Relaxed point defects in Hf4C3O (Cmmm)

Each is one defect in a periodic cell, named by the atoms that it adds and removes. Nearby atoms may have rearranged, and its site needn't be the most stable one. Unless it was free, the lattice is the bulk crystal's, which may come from another functional.

One interstitial He atom (C6HeHf8O2), relaxed in r2SCAN with the lattice free:
17
Lattice="-3.3344 4.6051 3.3014 0 -9.2103 -6.6029 -6.6687 0 6.6029" pbc="T T T"
C -1.664 -6.883 -3.301
O -3.334 -4.593 -1.883
Hf -3.334 -6.879 -1.657
C -4.996 -6.859 0
Hf -5.194 -4.589 0
He -3.334 -4.004 0
C -1.67 -2.278 0
Hf -6.669 -6.827 1.619
C -3.334 0.034 1.65
C -6.669 -4.571 1.652
Hf -3.334 -2.222 1.683
Hf -8.252 -4.572 3.301
C -5.007 -2.254 3.301
Hf -4.809 0.016 3.301
Hf -6.669 -2.273 4.958
O -6.669 0.012 5.185
Hf -8.419 0.033 6.603
